Relaxed point defects in Ca2MoO5 (C2)

Each is one defect in a periodic cell, named by the atoms that it adds and removes. Nearby atoms may have rearranged, and its site needn't be the most stable one. Unless it was free, the lattice is the bulk crystal's, which may come from another functional.

One interstitial S atom (Ca16Mo8O40S, charge +2), loosely relaxed in HSE06:
65
Lattice="-10.4136 0 0.0113 3.639 -8.6789 -5.3259 -3.639 -8.6789 5.3259" pbc="T T T"
O -4.992 -8.704 -4.719
Ca -4.541 -6.498 -3.959
Ca 0.243 -8.648 -3.889
Ca -4.717 -10.861 -3.833
O -2.224 -6.681 -3.65
O -2.446 -10.927 -3.631
O -6.966 -9.528 -3.514
S -8.029 -10.708 -3.294
O 0.719 -4.616 -1.86
O 0.783 -13.237 -1.683
O 0.751 -8.533 -1.709
O -4.571 -6.601 -1.688
O -4.586 -10.955 -1.563
Ca -7.27 -4.375 -1.491
Ca -2.287 -10.841 -1.379
Ca -2.282 -6.501 -1.377
Ca -7.377 -12.913 -1.252
Ca -7.413 -8.71 -1.261
Ca -2.37 -2.193 -1.215
O -1.686 -13.054 -0.776
O -1.692 -8.65 -0.751
O -6.962 -15.145 -0.69
O -6.979 -6.537 -0.655
O -7.113 -2.23 -0.692
O -6.929 -10.83 -0.46
O 0.149 -2.338 -0.537
O -1.677 -4.378 -0.426
Mo 0.123 -4.06 -0.32
O 0.042 -10.959 -0.176
Mo -10.313 -17.136 -0.092
Mo 0.036 -12.692 -0.067
O -5.348 -0.158 -0.052
Mo -5.23 -14.903 -0.003
Mo 0.011 -8.309 -0.015
Mo -5.234 -6.281 0.022
O -5.286 -4.528 0.044
Mo -5.41 -1.921 0.002
O -5.209 -13.158 0.057
Mo -5.19 -10.527 0.135
O -5.172 -8.772 0.075
O -10.45 -6.557 0.121
O -10.458 -15.451 0.27
O -3.466 -15.21 0.645
O -8.673 -12.991 0.705
O -3.42 -10.838 0.723
O -8.694 -8.667 0.695
O -3.465 -6.498 0.653
O -8.81 -4.393 0.674
O -3.728 -2.257 0.725
Ca -2.938 -13.02 1.211
Ca -2.951 -8.648 1.278
Ca -8.158 -6.525 1.404
Ca -3.198 -4.36 1.448
Ca -8.192 -10.822 1.456
O -11.092 -13.006 1.615
O -11.105 -8.782 1.643
O -5.873 -6.653 1.714
O -5.828 -10.882 1.843
O -10.89 -3.416 1.864
O -3.018 -8.487 3.55
O -8.298 -11.038 3.682
O -8.172 -6.618 3.654
Ca -11.01 -8.631 3.888
Ca -5.873 -6.572 3.992
O -5.34 -8.806 5.009

One interstitial S atom (Ca16Mo8O40S, charge +1, atomic moments summing to 0.7 μB), loosely relaxed in HSE06:
65
Lattice="-10.4136 0 0.0113 3.639 -8.6789 -5.3259 -3.639 -8.6789 5.3259" pbc="T T T"
O -5.094 -8.691 -4.645
Ca -4.583 -10.867 -3.93
Ca 0.662 -8.683 -3.905
Ca -4.554 -6.499 -3.927
O -2.27 -10.915 -3.629
O -7.462 -8.577 -3.591
O -2.265 -6.667 -3.635
S -7.436 -10.948 -3.344
O 0.77 -4.839 -1.883
O 0.738 -13.165 -1.679
O -4.578 -6.59 -1.666
O -4.543 -10.954 -1.63
O 0.639 -8.594 -1.63
Ca -7.256 -4.336 -1.457
Ca -2.243 -10.805 -1.362
Ca -2.309 -6.591 -1.38
Ca -7.465 -8.618 -1.313
Ca -7.428 -13.024 -1.22
O -6.976 -15.199 -0.656
O -1.729 -13.009 -0.744
O 0.093 -2.548 -0.653
O -6.956 -10.834 -0.589
O -1.751 -8.665 -0.63
O -6.97 -6.484 -0.636
O -1.711 -4.487 -0.618
O -6.993 -2.198 -0.648
Mo 0.102 -4.251 -0.382
O 0.028 -10.966 -0.112
Mo -0.008 -16.939 -0.013
O -0.03 -15.202 0.026
Mo -5.219 -14.942 0.021
O -5.226 -13.192 0.047
Mo 0.008 -12.707 -0.047
Mo -5.205 -10.534 0.038
O -5.196 -8.785 0.028
Mo -5.215 -6.238 0.041
Mo -5.247 -1.874 0.01
O -5.244 -0.129 -0.029
Mo -10.435 -8.332 0.074
O -5.223 -4.485 0.054
O -10.472 -6.564 0.197
O -8.789 -4.39 0.643
O -3.471 -15.224 0.658
O -8.684 -13.002 0.719
O -3.463 -10.844 0.709
O -8.696 -8.656 0.717
O -3.477 -6.508 0.692
O -3.506 -2.184 0.661
Ca -2.961 -13.022 1.222
Ca -8.2 -10.82 1.41
Ca -2.995 -8.674 1.396
Ca -8.177 -6.511 1.402
Ca -3.072 -4.31 1.417
O -11.113 -12.999 1.65
O -5.878 -10.924 1.725
O -11.104 -8.838 1.713
O -5.897 -6.633 1.707
O -11.167 -3.883 1.746
O -2.965 -8.558 3.641
O -8.203 -6.601 3.647
O -8.222 -10.997 3.661
Ca -5.91 -6.514 3.948
Ca -5.902 -10.873 3.974
Ca -11.093 -8.677 3.977
O -5.354 -8.706 4.689

One interstitial S atom (Ca16Mo8O40S), loosely relaxed in HSE06:
65
Lattice="-10.4136 0 0.0113 3.639 -8.6789 -5.3259 -3.639 -8.6789 5.3259" pbc="T T T"
O -5.074 -8.672 -4.653
Ca -4.606 -10.842 -3.906
Ca 0.658 -8.677 -3.925
Ca -4.527 -6.482 -3.912
O -2.307 -10.9 -3.621
O -7.45 -8.834 -3.645
O -2.239 -6.592 -3.612
S -7.418 -11.455 -3.532
O 0.699 -4.914 -1.791
O 0.666 -8.692 -1.659
O -4.537 -6.608 -1.66
O 0.692 -13.178 -1.645
O -4.555 -10.897 -1.612
Ca -2.265 -10.818 -1.352
Ca -7.455 -8.677 -1.351
Ca -7.341 -4.315 -1.397
Ca -7.428 -12.983 -1.259
Ca -2.247 -6.542 -1.341
O 0.168 -2.494 -1.03
O -1.747 -13.003 -0.684
O -1.76 -8.683 -0.65
O -6.957 -6.505 -0.68
O -6.995 -2.146 -0.655
O -6.97 -15.174 -0.631
O -1.75 -4.373 -0.646
O -6.955 -10.812 -0.531
Mo 0.067 -4.101 -0.35
O 0.029 -10.952 -0.099
Mo -0.011 -16.935 0.011
Mo -5.214 -14.903 0.023
O -5.212 -13.153 0.038
Mo -0.001 -12.693 -0.004
Mo -5.218 -6.215 0.025
O -5.234 -4.466 -0.001
Mo -5.269 -1.824 0.024
O -5.259 -0.073 0.012
Mo -5.215 -10.515 0.072
O -5.202 -8.765 0.079
Mo -10.424 -8.415 0.055
O -10.471 -6.674 0.15
O -10.473 -15.207 0.211
O -8.716 -4.287 0.564
O -3.467 -15.2 0.657
O -8.691 -12.991 0.741
O -3.461 -10.832 0.722
O -8.674 -8.666 0.711
O -3.485 -6.49 0.706
O -3.553 -2.147 0.691
Ca -2.983 -12.992 1.325
Ca -8.183 -10.813 1.44
Ca -2.983 -8.661 1.397
Ca -8.234 -6.459 1.358
Ca -2.995 -4.287 1.41
O -11.129 -12.945 1.699
O -11.102 -8.887 1.712
O -5.935 -6.562 1.69
O -11.033 -4.496 1.692
O -5.863 -10.921 1.765
O -2.97 -8.418 3.646
O -8.212 -6.565 3.639
O -8.216 -10.91 3.68
Ca -5.918 -6.476 3.937
Ca -5.883 -10.828 4.008
Ca -11.103 -8.637 3.969
O -5.364 -8.643 4.665

One interstitial S atom (Ca16Mo8O40S, charge -1, atomic moments summing to 0.8 μB), loosely relaxed in HSE06:
65
Lattice="-10.4136 0 0.0113 3.639 -8.6789 -5.3259 -3.639 -8.6789 5.3259" pbc="T T T"
Mo -6.84 -8.624 -5.121
O -5.024 -8.795 -4.572
Ca 0.579 -8.726 -3.955
O -2.25 -10.908 -3.689
O -2.252 -6.616 -3.691
O -7.544 -9.331 -3.584
O 0.72 -12.152 -1.844
O -4.582 -6.561 -1.777
S 0.562 -14.434 -1.722
O -4.487 -10.964 -1.678
O 0.613 -8.671 -1.691
O 0.698 -4.57 -1.746
Ca -7.488 -12.96 -1.458
Ca -2.18 -10.796 -1.405
Ca -7.511 -8.73 -1.384
Ca -2.275 -6.519 -1.445
Ca -7.427 -4.371 -1.407
O -1.75 -4.358 -0.763
O -6.896 -15.184 -0.707
O -1.741 -12.97 -0.69
O -6.915 -10.85 -0.671
O -1.786 -8.657 -0.658
O -6.98 -6.564 -0.734
O -6.991 -2.188 -0.715
O 0.042 -2.359 -0.182
O -5.183 -8.786 -0.065
Mo -5.23 -6.237 -0.06
Mo 0 -4.105 -0.094
Mo -5.251 -1.876 -0.073
Mo -5.187 -14.858 -0.027
O -5.173 -13.108 0.029
Mo -0.023 -12.618 -0.025
Mo -5.176 -10.531 -0.015
Mo -0.051 -8.369 0.022
O -0.032 -6.621 0.024
O -5.276 -4.485 -0.036
O -10.484 -10.845 0.122
O -3.488 -6.505 0.543
O -10.572 -15.633 0.637
O -8.707 -12.992 0.605
O -8.658 -4.383 0.616
O -3.511 -2.173 0.575
O -3.456 -15.2 0.661
O -3.451 -10.807 0.691
O -8.708 -8.684 0.679
Ca -8.237 -15.203 1.283
Ca -2.962 -12.994 1.333
Ca -8.183 -10.829 1.334
Ca -2.991 -4.277 1.305
Ca -3.026 -8.593 1.447
Ca -8.176 -6.518 1.352
Ca -8.17 -2.259 1.378
O -5.888 -6.663 1.615
O -11.065 -4.396 1.601
O -11.091 -12.957 1.669
O -5.874 -10.874 1.673
O -11.147 -8.679 1.729
O -8.21 -10.971 3.581
O -8.112 -6.52 3.623
O -3.047 -8.754 3.758
Ca -5.891 -10.839 3.923
Ca -5.789 -6.536 3.939
Ca -11.173 -8.648 3.989
O -5.44 -8.725 4.715
O -8.875 -8.811 5.236

One interstitial S atom (Ca16Mo8O40S, charge -2), relaxed in HSE06:
65
Lattice="-10.4136 0 0.0113 3.639 -8.6789 -5.3259 -3.639 -8.6789 5.3259" pbc="T T T"
Mo -6.876 -8.713 -5.118
O -5.042 -8.766 -4.552
Ca 0.561 -8.737 -3.956
O -2.279 -10.89 -3.687
O -2.23 -6.612 -3.7
O -7.573 -9.405 -3.574
O -4.642 -6.498 -1.855
O 0.735 -12.035 -1.754
O 0.686 -4.5 -1.77
O -4.508 -10.913 -1.702
O 0.587 -8.724 -1.678
Ca -2.328 -6.505 -1.485
Ca -7.445 -4.348 -1.475
Ca -7.521 -13.025 -1.445
Ca -2.244 -10.71 -1.416
Ca -7.536 -8.745 -1.386
O -1.665 -12.898 -0.789
O -7.02 -6.569 -0.759
O -6.81 -15.168 -0.705
O -6.908 -10.862 -0.656
O -1.756 -4.403 -0.721
O -6.986 -2.163 -0.737
O -1.808 -8.603 -0.636
Mo 0.023 -12.436 -0.127
O -5.227 -8.757 -0.088
Mo -5.273 -6.206 -0.111
O -5.346 -4.456 -0.079
Mo 0.002 -4.182 -0.061
Mo -5.248 -1.891 -0.075
O -5.185 -0.149 -0.077
Mo -5.119 -14.828 -0.01
Mo -5.171 -10.501 -0.012
Mo -0.072 -8.35 0.037
O 0.005 -6.598 -0.031
O 0.002 -2.445 -0.026
O -5.111 -13.076 0.061
O -10.554 -10.717 0.27
O -3.536 -6.484 0.446
O -10.661 -15.72 0.647
O -8.698 -12.928 0.553
O -8.632 -4.412 0.606
O -3.529 -2.235 0.61
O -3.404 -15.182 0.702
O -3.447 -10.762 0.666
O -8.712 -8.67 0.687
Ca -8.329 -15.161 1.2
Ca -2.892 -12.958 1.303
Ca -8.187 -2.261 1.342
Ca -8.144 -10.797 1.361
Ca -8.154 -6.52 1.376
Ca -2.976 -4.373 1.43
O -11.055 -12.969 1.595
Ca -3.068 -8.447 1.588
O -5.877 -6.622 1.594
O -11.035 -4.499 1.644
O -5.86 -10.819 1.691
O -11.157 -8.564 1.748
S -2.86 -6.226 3.414
O -8.178 -10.983 3.586
O -8.031 -6.484 3.645
O -3.102 -9.165 3.821
Ca -5.861 -10.885 3.954
Ca -11.26 -8.579 4.005
Ca -5.655 -6.52 3.957
O -5.483 -8.753 4.715

One interstitial Mg atom (Ca16MgMo8O40, charge +2), loosely relaxed in r2SCAN:
65
Lattice="-10.4136 0 0.0113 3.639 -8.6789 -5.3259 -3.639 -8.6789 5.3259" pbc="T T T"
O -5.061 -8.746 -4.584
Ca 0.553 -8.553 -3.965
Ca -4.551 -6.562 -3.952
Ca -4.529 -10.874 -3.933
O -2.225 -11.013 -3.635
O -7.561 -9.173 -3.595
O -2.206 -6.692 -3.641
Mg -8.489 -10.781 -2.577
O 0.843 -12.469 -1.759
O -4.521 -11.075 -1.711
O 0.832 -9.175 -1.724
O -4.538 -6.64 -1.682
O 0.673 -4.342 -1.731
Ca -2.206 -10.876 -1.415
Ca -7.281 -8.493 -1.362
Ca -2.188 -6.55 -1.378
Ca -7.433 -4.286 -1.361
Ca -7.34 -13.109 -1.349
O -7.047 -10.816 -0.873
O -1.596 -13.045 -0.757
O -1.683 -8.743 -0.757
O -6.962 -15.252 -0.672
O -6.956 -6.397 -0.659
O -1.739 -4.378 -0.64
O -6.925 -2.168 -0.648
O 0.069 -6.744 -0.191
O 0.022 -2.177 -0.245
Mo -5.228 -10.615 -0.071
O -5.23 -8.847 -0.082
Mo -0.017 -3.927 -0.071
Mo -0.027 -17.195 0.014
Mo -5.198 -14.936 -0.002
O -5.261 -13.164 -0.013
Mo -10.356 -8.507 -0.028
Mo -5.171 -6.211 0.01
O -5.115 -4.442 0.037
Mo -5.159 -1.915 0.032
O -5.156 -0.145 0.026
Mo -10.372 -12.621 0.055
O -10.457 -15.432 0.174
O -10.416 -10.87 0.239
O -8.651 -13.069 0.632
O -3.474 -10.847 0.626
O -8.582 -8.671 0.645
O -3.415 -15.12 0.659
O -3.415 -6.549 0.673
O -8.779 -4.354 0.71
O -3.366 -2.143 0.777
Ca -2.972 -12.984 1.329
Ca -2.961 -8.703 1.33
Ca -8.173 -10.813 1.375
Ca -8.178 -6.516 1.366
Ca -3.027 -4.38 1.352
O -5.93 -11.012 1.596
O -11.077 -13.054 1.7
O -11.044 -8.696 1.672
O -5.858 -6.655 1.676
O -11.191 -3.806 1.758
O -2.98 -8.693 3.637
O -8.162 -6.637 3.635
O -8.127 -10.981 3.667
Ca -5.875 -10.826 3.911
Ca -5.844 -6.538 3.949
Ca -11.067 -8.707 3.975
O -5.437 -8.693 4.672

One interstitial Mg atom (Ca16MgMo8O40, atomic moments summing to 1.8 μB), loosely relaxed in r2SCAN:
65
Lattice="-10.4136 0 0.0113 3.639 -8.6789 -5.3259 -3.639 -8.6789 5.3259" pbc="T T T"
O -4.941 -8.761 -4.623
Ca 0.68 -8.66 -3.932
Ca -4.558 -6.566 -3.941
O -2.091 -10.97 -3.679
O -2.233 -6.67 -3.625
O -7.433 -8.983 -3.474
Mg -6.923 -10.839 -2.95
O -4.849 -10.906 -2.013
O 0.684 -4.084 -1.778
O 0.651 -8.6 -1.668
O -4.53 -6.529 -1.683
O 0.621 -13.346 -1.609
Ca -7.479 -4.313 -1.454
Ca -2.315 -10.811 -1.427
Ca -2.244 -6.454 -1.379
Ca -7.501 -8.455 -1.261
Ca -7.5 -13.148 -1.186
O -7.199 -10.789 -0.91
O -6.788 -2.206 -0.784
O -6.944 -15.294 -0.66
O -1.823 -12.997 -0.725
O -1.767 -8.633 -0.689
O -6.95 -6.386 -0.609
O -1.724 -4.366 -0.55
Mo -5.325 -10.467 -0.152
O -5.24 -13.215 -0.064
O -0.035 -10.975 -0.062
O -5.308 -8.702 -0.078
Mo -5.023 -1.911 -0.058
Mo -10.34 -17.267 0.034
Mo -5.168 -14.978 0.008
Mo -0.077 -12.744 -0.001
Mo -0.051 -8.276 0.022
Mo -5.162 -6.161 0.032
O -5.091 -4.4 0.039
Mo -10.367 -4.112 0.049
O -5.083 -0.144 -0.009
O -10.399 -15.502 0.133
O -0.048 -6.491 0.058
O -10.258 -2.216 0.275
O -3.511 -10.799 0.498
O -3.298 -2.174 0.645
O -3.415 -15.172 0.718
O -8.722 -8.611 0.725
O -3.418 -6.514 0.687
O -8.619 -4.427 0.668
O -8.744 -13.041 0.762
Ca -7.932 -2.274 1.18
Ca -3.099 -12.894 1.319
Ca -8.196 -10.827 1.301
Ca -3.043 -8.718 1.333
Ca -8.111 -6.49 1.453
Ca -2.94 -4.322 1.465
O -11.213 -13.193 1.643
O -5.95 -11.038 1.569
O -11.159 -8.734 1.695
O -5.826 -6.566 1.738
O -11.143 -3.98 1.976
O -7.998 -10.95 3.584
O -2.943 -8.868 3.642
O -8.096 -6.722 3.673
Ca -5.71 -10.913 3.832
Ca -11.016 -8.729 3.942
Ca -5.779 -6.549 4.021
O -5.347 -8.768 4.714

One interstitial Mg atom (Ca16MgMo8O40, charge -2), loosely relaxed in r2SCAN:
65
Lattice="-10.4136 0 0.0113 3.639 -8.6789 -5.3259 -3.639 -8.6789 5.3259" pbc="T T T"
O -5.054 -8.692 -4.582
Ca 0.452 -8.573 -4.002
Mg 2.456 -10.861 -3.831
O -2.12 -11.035 -3.62
O -7.516 -9 -3.607
O -2.244 -6.797 -3.622
O -4.552 -10.936 -1.757
O 0.607 -4.433 -1.764
O 0.642 -8.619 -1.717
O -4.567 -6.549 -1.719
O 0.668 -13.095 -1.639
Ca -2.239 -15.132 -1.361
Ca -2.241 -10.716 -1.402
Ca -2.246 -6.526 -1.372
Ca -7.474 -4.216 -1.378
Ca -7.373 -13.065 -1.257
Ca -7.459 -8.532 -1.343
O -7.014 -10.796 -0.777
O -7.103 -15.2 -0.675
O -1.772 -12.904 -0.725
O -1.911 -8.613 -0.668
O -7.017 -6.386 -0.729
O -6.994 -2.111 -0.697
O -1.902 -4.401 -0.64
O -0.001 -10.779 -0.056
Mo -5.247 -10.53 -0.085
O -5.271 -8.757 -0.066
Mo -0.025 -4.475 -0.059
O -0.031 -2.392 -0.054
Mo 0.019 -17.117 -0.048
Mo -5.224 -15.173 -0.02
O -5.249 -13.313 -0.043
Mo -0.024 -12.582 -0.002
Mo -0.015 -8.43 0.013
Mo -5.246 -6.149 -0.034
O -5.192 -4.349 -0.038
Mo -5.14 -1.999 -0.002
O -5.18 -0.084 0.002
O -10.431 -15.354 0.111
O -10.465 -6.464 0.096
O -3.346 -15.121 0.642
O -3.49 -10.784 0.614
O -8.696 -12.903 0.741
O -8.517 -8.613 0.665
O -3.494 -6.495 0.679
O -8.607 -4.366 0.676
O -3.057 -2.122 0.841
Ca -3.121 -12.986 1.233
Ca -8.204 -15.149 1.338
Ca -2.993 -8.623 1.319
Ca -8.198 -2.233 1.253
Ca -8.169 -10.717 1.398
Ca -8.226 -6.502 1.363
Ca -3.139 -4.355 1.379
O -5.886 -10.972 1.608
O -11.173 -12.974 1.664
O -11.088 -8.76 1.721
O -5.91 -6.523 1.669
O -11.201 -4.099 1.803
O -2.917 -8.72 3.621
O -8.177 -6.807 3.6
O -8.002 -10.964 3.671
Ca -5.707 -10.927 3.934
Ca -10.958 -8.668 3.995
O -5.373 -8.661 4.615

One interstitial Mg atom (Ca16MgMo8O40, charge -4), loosely relaxed in r2SCAN:
65
Lattice="-10.4136 0 0.0113 3.639 -8.6789 -5.3259 -3.639 -8.6789 5.3259" pbc="T T T"
O -4.966 -8.685 -4.557
Ca 0.488 -8.603 -4.018
Mg 2.487 -10.888 -3.756
O -2.078 -11.059 -3.583
O -7.49 -9.02 -3.582
O -2.218 -6.812 -3.605
O 0.638 -4.443 -1.779
O -4.508 -10.906 -1.747
O 0.688 -8.659 -1.732
O -4.521 -6.539 -1.708
O 0.67 -13.156 -1.614
Ca -2.198 -10.734 -1.354
Ca -7.485 -4.248 -1.363
Ca -2.164 -15.129 -1.312
Ca -7.444 -8.51 -1.335
Ca -2.186 -6.531 -1.342
Ca -7.341 -13.049 -1.21
O -6.987 -10.77 -0.784
O -7.057 -15.208 -0.67
O -1.807 -12.893 -0.693
O -7.015 -6.371 -0.71
O -6.971 -2.156 -0.677
O -1.88 -8.619 -0.648
O -1.861 -4.392 -0.624
Mo -5.213 -10.46 -0.064
Mo -10.359 -17.211 -0.023
Mo -5.189 -15.173 0.002
O -5.218 -13.323 -0.012
Mo -10.41 -12.64 0.038
O -10.381 -10.787 0.003
O -5.246 -8.682 -0.05
Mo -10.385 -8.494 0.033
Mo -5.202 -6.183 -0.012
Mo 0.002 -4.482 -0.022
O -5.148 -4.349 -0.014
O -10.406 -2.36 0.019
Mo -5.109 -2.089 0.015
O -5.153 -0.144 0.016
O -10.394 -15.414 0.114
O -10.419 -6.508 0.082
O -3.325 -15.13 0.67
O -3.455 -10.756 0.661
O -8.464 -8.613 0.683
O -3.412 -6.501 0.715
O -8.599 -4.367 0.722
O -8.599 -12.896 0.756
O -3.007 -2.148 0.873
Ca -8.202 -15.154 1.335
Ca -3.101 -12.969 1.258
Ca -8.166 -2.223 1.286
Ca -8.141 -10.733 1.389
Ca -2.919 -8.616 1.357
Ca -8.196 -6.514 1.374
Ca -3.118 -4.376 1.4
O -5.862 -10.946 1.634
O -11.127 -13.041 1.693
O -5.871 -6.517 1.702
O -11.044 -8.737 1.772
O -11.206 -4.133 1.869
O -2.883 -8.843 3.637
O -8.134 -6.809 3.623
O -7.958 -10.993 3.682
Ca -5.659 -10.914 3.951
Ca -10.912 -8.699 4.044
O -5.387 -8.654 4.616

One interstitial Mg atom (Ca16MgMo8O40, charge -3, atomic moments summing to 0.9 μB), loosely relaxed in r2SCAN:
65
Lattice="-10.4136 0 0.0113 3.639 -8.6789 -5.3259 -3.639 -8.6789 5.3259" pbc="T T T"
O -5.06 -8.704 -4.577
Ca 0.45 -8.545 -4.015
Mg 2.43 -10.851 -3.817
O -2.122 -11.067 -3.622
O -7.545 -8.978 -3.611
O -2.254 -6.766 -3.635
O -4.526 -10.861 -1.758
O 0.617 -4.439 -1.83
O 0.653 -8.678 -1.745
O -4.554 -6.549 -1.726
O 0.65 -13.255 -1.621
Ca -2.182 -10.755 -1.366
Ca -7.477 -8.531 -1.359
Ca -2.22 -6.523 -1.394
Ca -7.554 -4.257 -1.43
Ca -2.227 -15.076 -1.338
Ca -7.384 -13.033 -1.221
O -1.88 -12.883 -0.753
O -6.997 -10.745 -0.792
O -7.117 -15.191 -0.699
O -1.873 -8.597 -0.67
O -6.999 -6.396 -0.715
O -6.985 -2.153 -0.699
O -1.858 -4.401 -0.617
Mo 0.016 -17.131 -0.053
O 0.009 -10.792 -0.051
Mo -5.242 -10.482 -0.082
O -5.27 -8.703 -0.066
Mo -5.223 -15.098 -0.03
O -5.247 -13.217 -0.044
Mo -0.029 -12.696 0.003
Mo -0.007 -8.486 0.001
Mo -5.232 -6.166 -0.039
O -5.173 -4.385 -0.03
Mo -0.035 -4.413 -0.045
O -0.032 -2.341 -0.043
Mo -5.148 -2.035 -0.008
O -5.184 -0.149 -0.006
O -10.44 -15.37 0.109
O -10.447 -6.525 0.066
O -3.332 -15.114 0.647
O -3.498 -10.734 0.637
O -8.542 -8.597 0.66
O -3.487 -6.5 0.665
O -8.673 -4.373 0.693
O -8.585 -12.892 0.766
O -3.083 -2.13 0.827
Ca -3.12 -12.969 1.224
Ca -8.204 -15.105 1.314
Ca -2.953 -8.619 1.331
Ca -8.193 -2.228 1.279
Ca -8.229 -10.758 1.362
Ca -8.218 -6.512 1.373
Ca -3.106 -4.376 1.447
O -5.909 -10.894 1.612
O -11.168 -13.097 1.663
O -11.077 -8.777 1.739
O -5.898 -6.517 1.672
O -11.263 -4.038 1.883
O -2.903 -8.713 3.617
O -8.162 -6.766 3.599
O -8.001 -11.008 3.67
Ca -5.715 -10.914 3.913
Ca -10.95 -8.658 4.01
O -5.371 -8.671 4.598

One interstitial Mg atom (Ca16MgMo8O40, charge -1, atomic moments summing to 2.7 μB), loosely relaxed in r2SCAN:
65
Lattice="-10.4136 0 0.0113 3.639 -8.6789 -5.3259 -3.639 -8.6789 5.3259" pbc="T T T"
O -4.948 -8.754 -4.601
Ca 0.635 -8.678 -3.964
Ca -4.563 -6.565 -3.961
O -2.109 -11.03 -3.665
O -2.236 -6.805 -3.603
O -7.43 -8.988 -3.481
Mg -6.92 -10.834 -2.944
O -4.868 -10.897 -2.009
O 0.661 -4.116 -1.789
O 0.643 -8.582 -1.677
O -4.532 -6.507 -1.686
O 0.644 -13.297 -1.604
Ca -7.488 -4.274 -1.471
Ca -2.32 -10.801 -1.44
Ca -2.245 -6.456 -1.381
Ca -2.144 -15.218 -1.28
Ca -7.514 -8.416 -1.291
Ca -7.437 -13.154 -1.162
O -7.195 -10.757 -0.899
O -6.875 -2.185 -0.802
O -7.014 -15.286 -0.651
O -1.81 -12.969 -0.745
O -1.768 -8.628 -0.68
O -6.954 -6.358 -0.612
O -1.727 -4.373 -0.55
O -0.03 -10.936 -0.053
Mo -5.327 -10.431 -0.148
O -5.311 -8.664 -0.081
Mo -5.034 -1.996 -0.051
Mo -10.336 -17.263 0.025
Mo -5.171 -15.149 0.02
O -5.24 -13.344 -0.037
Mo -0.068 -12.709 -0.003
Mo -0.045 -8.265 0.019
Mo -5.159 -6.143 0.033
O -5.078 -4.376 0.037
Mo -10.367 -4.118 0.041
O -5.102 -0.156 0.001
O -10.393 -15.494 0.125
O -0.045 -6.477 0.053
O -10.267 -2.221 0.259
O -3.516 -10.78 0.487
O -3.359 -15.173 0.717
O -8.71 -8.594 0.713
O -3.41 -6.502 0.689
O -8.62 -4.423 0.669
O -3.226 -2.153 0.662
O -8.742 -13.013 0.773
Ca -7.943 -2.257 1.163
Ca -3.153 -12.926 1.281
Ca -8.195 -10.809 1.318
Ca -3.019 -8.703 1.35
Ca -8.106 -6.478 1.46
Ca -2.934 -4.28 1.469
O -11.223 -13.165 1.629
O -5.94 -11.005 1.57
O -11.142 -8.706 1.699
O -5.821 -6.539 1.741
O -11.117 -3.997 1.98
O -8.007 -11.018 3.581
O -2.921 -8.879 3.646
O -8.096 -6.826 3.658
Ca -5.735 -10.904 3.876
Ca -10.963 -8.724 3.963
O -5.336 -8.756 4.691

One interstitial Mg atom (Ca16MgMo8O40, charge +1, atomic moments summing to 0.9 μB), loosely relaxed in r2SCAN:
65
Lattice="-10.4136 0 0.0113 3.639 -8.6789 -5.3259 -3.639 -8.6789 5.3259" pbc="T T T"
O -4.948 -8.762 -4.613
Ca 0.678 -8.654 -3.932
Ca -4.559 -6.572 -3.925
O -2.106 -10.953 -3.676
O -2.225 -6.658 -3.621
O -7.43 -8.974 -3.467
Mg -6.964 -10.83 -2.964
O -4.865 -10.892 -1.956
O 0.678 -4.052 -1.789
O 0.647 -8.631 -1.665
O -4.536 -6.56 -1.665
O 0.621 -13.357 -1.615
Ca -7.477 -4.307 -1.452
Ca -2.181 -10.803 -1.448
Ca -2.241 -6.453 -1.372
Ca -7.503 -8.434 -1.268
Ca -7.509 -13.185 -1.204
O -7.147 -10.795 -0.885
O -6.793 -2.199 -0.779
O -1.82 -12.996 -0.723
O -1.775 -8.638 -0.674
O -6.941 -15.295 -0.645
O -6.948 -6.38 -0.607
O -1.722 -4.355 -0.555
O -0.031 -11.001 -0.055
Mo -5.307 -10.539 -0.147
O -5.321 -8.786 -0.082
Mo -5.031 -1.901 -0.059
Mo -10.337 -17.251 0.029
Mo -5.17 -14.964 0.014
O -5.24 -13.186 -0.047
Mo -0.065 -12.776 0
Mo -0.046 -8.276 0.023
O -0.044 -6.493 0.05
Mo -5.166 -6.145 0.035
O -5.093 -4.385 0.044
Mo -10.362 -4.1 0.042
O -5.087 -0.135 -0.011
O -10.397 -15.488 0.125
O -10.256 -2.21 0.277
O -3.557 -10.817 0.421
O -3.306 -2.17 0.646
O -3.415 -15.175 0.712
O -8.714 -8.61 0.72
O -3.42 -6.508 0.691
O -8.618 -4.418 0.667
O -8.728 -13.038 0.759
Ca -7.943 -2.268 1.175
Ca -3.058 -12.956 1.321
Ca -8.297 -10.814 1.318
Ca -3.022 -8.677 1.34
O -5.99 -10.972 1.496
Ca -8.117 -6.484 1.454
Ca -2.936 -4.32 1.459
O -11.196 -13.225 1.647
O -11.153 -8.747 1.695
O -5.822 -6.605 1.725
O -11.139 -3.979 1.977
O -7.994 -10.931 3.575
O -2.942 -8.859 3.638
O -8.104 -6.702 3.678
Ca -5.733 -10.903 3.876
Ca -11.011 -8.721 3.943
Ca -5.781 -6.556 4.009
O -5.344 -8.773 4.72
